Relaxed structures: Fm-3m Cu(100) on I-43d Bi4Ge3O12(110)

12 cells of Cu(100) on 1 of Bi4Ge3O12(110), with [05-1] along [1-1-1]; the film is strained by +3.7% and −2.2% in the plane and −1.0% along its normal. The learned potential PET-MAD placed the film on the substrate, for up to three pairs of terminations. DFT then relaxed up to 6 Å on each side of the interface, with the rest of the substrate held and the rest of the film rigid, and the same atoms of each slab alone.

The interface (Bi20Cu84Ge15O60), relaxed in r2SCAN+rVV10:
179
Lattice="9.0655 0 0 -3.0218 8.5471 0 0 0 43.2" pbc="T T F"
Bi 5.073 5.189 6.846
O -1.287 8.081 6.82
O 3.769 3.574 7.044
O -0.347 1.881 7.065
O 3.972 7.096 7.331
Bi 0.608 7.351 7.452
O 4.489 0.717 7.719
Ge -0.754 3.341 7.776
O 6.662 3.804 7.804
Ge 3.784 2.236 8.186
O 0.282 4.64 8.168
Bi 0.719 0.427 8.375
O 2.104 2.038 8.684
O 4.859 5.429 8.96
Ge 3.72 6.842 9.05
O 2.05 6.434 9.322
O -0.496 7.616 9.304
O 4.614 2.66 9.701
Bi 1.54 4.257 9.963
O -0.164 2.74 10.214
Bi 6.154 4.168 10.218
O 4.165 7.857 10.397
Ge -0.712 6.901 10.886
O 6.664 6.498 11.072
Bi 5.021 0.708 11.154
O 0.082 5.369 11.163
O 6.562 2.21 11.555
O 4.602 4.797 11.586
Ge -0.755 2.137 11.771
O -0.094 8.079 12.011
O -0.094 0.56 12.171
O 2.07 4.037 12.412
Bi 5.039 7.126 12.381
O 3.974 1.998 12.581
Ge 3.777 3.739 12.696
O 2.927 8.455 12.981
O -0.559 3.107 13.221
Bi 2.017 0.704 13.622
Bi 0.507 4.978 13.622
O -2.07 7.381 14.022
O 4.438 4.181 14.262
Ge 2.266 8.013 14.547
O 2.463 6.272 14.662
O 0.559 8.31 14.831
Bi 6.55 2.853 14.862
O -1.605 4.833 15.072
O 1.416 3.806 15.232
Ge -2.266 6.41 15.472
O 6.138 0.467 15.712
O 5.092 6.508 15.872
O 1.605 1.161 16.113
Bi 3.528 4.99 16.082
O 8.114 2.276 16.282
Ge 0.755 2.671 16.397
O 5.485 3.441 16.682
O -1.417 6.919 16.922
Bi 3.013 0 17.323
Bi 7.546 0 17.323
O 3.116 6.919 17.723
O 0.952 3.441 17.963
Ge 5.288 2.671 18.248
O 3.581 2.276 18.363
O 6.138 1.161 18.532
Bi -1.004 4.99 18.563
O 0.559 6.508 18.773
O 1.605 0.467 18.933
Ge 2.255 6.41 19.167
O 5.941 3.825 19.369
O 2.936 4.809 19.466
Bi 2.011 2.83 19.765
O 5.105 8.325 19.841
O -2.121 6.276 19.894
Ge -2.257 8.003 20.087
O 0.032 4.369 20.466
O 2.572 7.266 20.659
Bi 4.886 5.037 20.835
Bi 6.524 0.626 21.059
O 3.892 3.143 21.374
O -1.584 8.354 21.676
O -0.401 2.05 21.941
Ge -0.645 3.784 21.969
O 6.638 4.008 21.976
O 4.232 0.538 22.273
Bi 0.479 7.048 22.576
O 4.488 8.167 22.732
Ge 3.793 2.142 22.82
O 4.459 5.42 23.219
Bi 0.555 0.733 23.408
O -0.178 4.622 23.446
O 2.229 2.269 23.611
O 5.029 2.547 24.015
O 2.156 6.888 23.961
Ge 3.959 6.997 23.994
Bi 6.176 4.418 24.084
O -0.79 7.559 24.258
Cu 0.195 4.441 25.538
Cu 2.235 2.971 25.69
Cu -1.522 6.382 25.79
Cu -0.122 8.49 25.842
Cu 4.487 1.939 25.918
Cu 1.754 6.744 25.892
Cu 6.364 0.37 26.036
Cu 5.251 7.457 25.983
Cu 0.65 1.058 26.141
Cu 3.838 5.299 26.122
Cu 7.748 2.479 26.175
Cu 5.847 3.958 26.56
Cu 1.923 4.946 27.569
Cu 4.537 0.044 27.675
Cu 2.562 1.456 27.693
Cu 0.585 2.929 27.666
Cu -1.247 4.525 27.656
Cu 0.101 6.539 27.671
Cu -1.955 7.87 27.745
Cu 8.049 0.653 27.826
Cu 3.894 3.518 27.767
Cu 5.656 5.889 27.809
Cu 3.471 7.112 27.779
Cu 6.025 2.039 27.87
Cu 5.845 3.975 29.428
Cu 0.794 1.123 29.49
Cu 4.272 1.802 29.544
Cu 7.869 2.574 29.463
Cu 2.258 3.231 29.526
Cu 0.313 4.683 29.522
Cu 3.781 5.347 29.48
Cu -1.677 6.116 29.532
Cu 1.766 6.776 29.504
Cu -0.218 8.239 29.513
Cu 6.291 0.341 29.553
Cu 5.314 7.509 29.557
Cu 4.561 0.034 31.285
Cu 8.086 0.747 31.285
Cu 2.546 1.459 31.285
Cu 6.072 2.171 31.285
Cu 0.532 2.883 31.285
Cu 4.057 3.596 31.285
Cu -1.483 4.308 31.285
Cu 2.042 5.02 31.285
Cu 5.568 5.732 31.285
Cu 0.028 6.445 31.285
Cu 3.553 7.157 31.285
Cu -1.987 7.869 31.285
Cu 6.323 0.391 33.019
Cu 0.783 1.104 33.019
Cu 4.308 1.816 33.019
Cu 7.834 2.528 33.019
Cu 2.294 3.24 33.019
Cu 5.819 3.953 33.019
Cu 0.279 4.665 33.019
Cu 3.805 5.377 33.019
Cu -1.735 6.089 33.019
Cu 1.79 6.802 33.019
Cu 5.316 7.514 33.019
Cu -0.224 8.226 33.019
Cu 4.558 0.033 34.78
Cu 8.084 0.746 34.78
Cu 2.544 1.458 34.78
Cu 6.069 2.17 34.78
Cu 0.529 2.882 34.78
Cu 4.055 3.595 34.78
Cu -1.485 4.307 34.78
Cu 2.04 5.019 34.78
Cu 5.566 5.731 34.78
Cu 0.026 6.444 34.78
Cu 3.551 7.156 34.78
Cu -1.989 7.868 34.78
Cu 6.321 0.389 36.48
Cu 0.781 1.101 36.48
Cu 4.307 1.813 36.48
Cu 7.832 2.525 36.48
Cu 2.292 3.238 36.48
Cu 5.818 3.95 36.48
Cu 0.278 4.662 36.48
Cu 3.803 5.375 36.48
Cu -1.737 6.087 36.48
Cu 1.789 6.799 36.48
Cu 5.314 7.511 36.48
Cu -0.226 8.223 36.48

The strained slab of Fm-3m Cu(100) alone (Cu84), relaxed in r2SCAN+rVV10:
84
Lattice="9.0655 0 0 -3.0218 8.5471 0 0 0 24" pbc="T T F"
Cu 6.318 0.339 6.75
Cu 0.778 1.052 6.75
Cu 4.304 1.765 6.75
Cu 7.829 2.476 6.75
Cu 2.289 3.189 6.75
Cu 5.816 3.902 6.75
Cu 0.274 4.613 6.75
Cu 3.8 5.325 6.75
Cu -1.739 6.038 6.75
Cu 1.785 6.749 6.75
Cu 5.311 7.461 6.75
Cu -0.228 8.175 6.75
Cu 8.081 0.696 8.459
Cu 2.541 1.408 8.459
Cu 6.067 2.121 8.459
Cu 0.526 2.832 8.459
Cu 4.052 3.545 8.459
Cu -1.488 4.257 8.46
Cu 2.037 4.969 8.46
Cu 5.563 5.682 8.46
Cu 0.023 6.394 8.46
Cu 3.548 7.106 8.46
Cu -1.992 7.819 8.459
Cu 1.534 8.531 8.459
Cu 6.319 0.34 10.224
Cu 0.778 1.052 10.224
Cu 4.304 1.764 10.224
Cu 7.829 2.476 10.224
Cu 2.289 3.189 10.224
Cu 5.815 3.901 10.224
Cu 0.275 4.613 10.225
Cu 3.8 5.325 10.224
Cu -1.74 6.038 10.225
Cu 1.786 6.75 10.225
Cu 5.311 7.463 10.224
Cu -0.229 8.175 10.224
Cu 8.081 0.696 12
Cu 2.541 1.408 12
Cu 6.067 2.12 12
Cu 0.527 2.833 12
Cu 4.052 3.545 12
Cu -1.488 4.257 12
Cu 2.038 4.97 12
Cu 5.563 5.682 12
Cu 0.023 6.394 12
Cu 3.549 7.106 12
Cu -1.991 7.818 12
Cu 1.534 8.531 12
Cu 6.318 0.341 13.734
Cu 0.778 1.053 13.734
Cu 4.304 1.765 13.734
Cu 7.829 2.477 13.734
Cu 2.289 3.19 13.734
Cu 5.815 3.902 13.734
Cu 0.275 4.614 13.734
Cu 3.8 5.326 13.734
Cu -1.74 6.039 13.734
Cu 1.786 6.751 13.734
Cu 5.311 7.463 13.734
Cu -0.229 8.175 13.734
Cu 8.079 0.695 15.496
Cu 2.539 1.407 15.496
Cu 6.065 2.119 15.496
Cu 0.524 2.832 15.496
Cu 4.05 3.544 15.496
Cu -1.49 4.256 15.496
Cu 2.035 4.968 15.496
Cu 5.561 5.681 15.496
Cu 0.021 6.393 15.496
Cu 3.546 7.105 15.496
Cu -1.994 7.817 15.496
Cu 1.532 8.53 15.496
Cu 6.317 0.338 17.195
Cu 0.777 1.05 17.195
Cu 4.302 1.762 17.195
Cu 7.828 2.475 17.195
Cu 2.288 3.187 17.195
Cu 5.813 3.899 17.195
Cu 0.273 4.611 17.195
Cu 3.799 5.324 17.195
Cu -1.742 6.036 17.195
Cu 1.784 6.748 17.195
Cu 5.309 7.46 17.195
Cu -0.231 8.173 17.195

The interface (Bi20Cu84Ge15O60), relaxed in r2SCAN+rVV10:
179
Lattice="9.0655 0 0 -3.0218 8.5471 0 0 0 44.8" pbc="T T F"
O -0.522 5.05 7.194
Bi 6.123 1.476 7.734
O 4.325 2.734 7.707
O -0.042 2.118 8.079
Ge -0.662 3.753 8.302
Bi 0.481 6.662 8.625
O 6.802 3.193 8.873
O 4.332 8.471 9.011
O 4.68 0.608 9.129
Ge 3.792 2.171 9.255
O 0.114 4.721 9.63
O 2.119 2.22 9.675
O 5.021 5.793 9.735
Bi 0.384 0.941 9.79
O 2.286 6.306 9.796
Ge 3.891 7.072 9.999
O -0.602 7.506 10.288
O 4.424 2.897 10.731
Bi 5.996 4.375 10.96
Bi 1.683 4.272 11.115
O 0.12 2.567 11.371
O 3.914 7.711 11.652
Ge -0.724 6.911 11.95
Bi 5.073 0.734 12.244
O 6.667 6.494 12.185
O 0.231 5.469 12.272
O 6.624 2.236 12.44
O 4.579 4.805 12.642
Ge -0.755 2.137 12.858
O -0.094 8.079 13.098
O -0.094 0.56 13.258
O 2.07 4.037 13.498
Bi 5.039 7.126 13.467
O 3.974 1.998 13.667
Ge 3.777 3.739 13.783
O 2.927 8.455 14.068
O -0.559 3.107 14.308
Bi 2.017 0.704 14.708
Bi 0.507 4.978 14.708
O -2.07 7.381 15.108
O 4.438 4.181 15.348
Ge 2.266 8.013 15.633
O 2.463 6.272 15.749
Bi 6.55 2.853 15.949
O 0.559 8.31 15.918
O -1.605 4.833 16.159
O 1.416 3.806 16.318
Ge -2.266 6.41 16.559
O 6.138 0.467 16.799
O 5.092 6.508 16.959
O 1.605 1.161 17.199
Bi 3.528 4.99 17.169
O 8.114 2.276 17.368
Ge 0.755 2.671 17.484
O 5.485 3.441 17.769
O -1.417 6.919 18.009
Bi 3.013 0 18.409
Bi 7.546 0 18.409
O 3.116 6.919 18.809
O 0.952 3.441 19.049
Ge 5.288 2.671 19.334
O 3.581 2.276 19.45
O 6.138 1.161 19.619
Bi -1.004 4.99 19.65
O 0.559 6.508 19.86
O 1.605 0.467 20.019
Ge 2.271 6.396 20.245
O 5.832 3.81 20.545
O 2.906 4.852 20.777
O 5.159 8.309 20.841
Bi 1.991 2.835 20.862
O -2.046 6.243 21.119
Ge -2.214 7.983 21.212
O -0.066 4.219 21.418
O 2.386 7.537 21.59
Bi 6.775 0.877 22.07
Bi 5.036 4.788 22.336
O -1.475 8.523 22.718
O 3.849 3.033 22.934
O -0.32 2.095 22.991
Ge -0.764 3.822 22.988
O 6.592 3.684 23.204
Bi 0.91 7.241 23.207
O 4.717 8.13 23.536
O 4.991 0.549 23.666
O -0.016 4.944 24.103
O 2.509 6.298 24.175
Ge 4.201 1.982 24.325
Bi 0.578 0.751 24.529
Ge 3.943 7.122 24.764
O 2.78 1.215 25.075
Bi 1.561 3.813 25.24
O 5.119 5.926 25.187
O 5.029 2.768 25.634
O 3.501 8.245 26.086
Cu 5.588 5.616 27.036
Cu 2.518 1.22 27.117
Cu 6.105 2.118 27.118
Cu 7.981 0.52 27.238
Cu 0.342 2.589 27.229
Cu 3.968 3.52 27.152
Cu -1.457 4.192 27.224
Cu 1.526 8.332 27.24
Cu -0.025 6.294 27.307
Cu -2.031 7.699 27.27
Cu 1.956 4.915 27.478
Cu 3.457 6.856 27.481
Cu 4.274 1.676 28.913
Cu 2.227 2.987 28.945
Cu 5.782 3.817 28.918
Cu 0.699 0.909 28.956
Cu 7.719 2.322 28.974
Cu 0.172 4.447 29.041
Cu -1.831 5.896 28.968
Cu 5.273 7.317 29.025
Cu -0.259 8.114 28.959
Cu 6.255 0.26 29.056
Cu 3.783 5.149 29.051
Cu 1.698 6.657 29.112
Cu 2.473 1.285 30.749
Cu 0.454 2.682 30.739
Cu 1.962 4.809 30.75
Cu -2.036 7.701 30.749
Cu 8.03 0.572 30.77
Cu 5.998 2.022 30.763
Cu 3.992 3.399 30.752
Cu 7.502 4.114 30.766
Cu 5.515 5.543 30.781
Cu -0.067 6.27 30.757
Cu 3.496 6.983 30.764
Cu 1.464 8.444 30.78
Cu 6.254 0.212 32.53
Cu 0.714 0.925 32.53
Cu 4.239 1.637 32.53
Cu 7.765 2.349 32.53
Cu 2.225 3.061 32.53
Cu 5.75 3.774 32.53
Cu 0.21 4.486 32.53
Cu 3.736 5.198 32.53
Cu -1.804 5.91 32.53
Cu 1.721 6.623 32.53
Cu 5.247 7.335 32.53
Cu -0.293 8.047 32.53
Cu 8.016 0.569 34.265
Cu 2.476 1.282 34.265
Cu 6.002 1.994 34.265
Cu 0.462 2.706 34.265
Cu 3.987 3.418 34.265
Cu 7.513 4.13 34.265
Cu 1.973 4.843 34.265
Cu 5.498 5.555 34.265
Cu -0.042 6.267 34.265
Cu 3.484 6.979 34.265
Cu -2.057 7.692 34.265
Cu 1.469 8.404 34.265
Cu 6.252 0.211 36.026
Cu 0.711 0.923 36.026
Cu 4.237 1.636 36.026
Cu 7.763 2.348 36.026
Cu 2.222 3.06 36.026
Cu 5.748 3.772 36.026
Cu 0.208 4.485 36.026
Cu 3.733 5.197 36.026
Cu -1.807 5.909 36.026
Cu 1.719 6.622 36.026
Cu 5.244 7.334 36.026
Cu -0.296 8.046 36.026
Cu 8.015 0.567 37.725
Cu 2.475 1.279 37.725
Cu 6 1.991 37.725
Cu 0.46 2.703 37.725
Cu 3.985 3.416 37.725
Cu 7.511 4.128 37.725
Cu 1.971 4.84 37.725
Cu 5.496 5.552 37.725
Cu -0.044 6.265 37.725
Cu 3.482 6.977 37.725
Cu -2.058 7.689 37.725
Cu 1.467 8.401 37.725
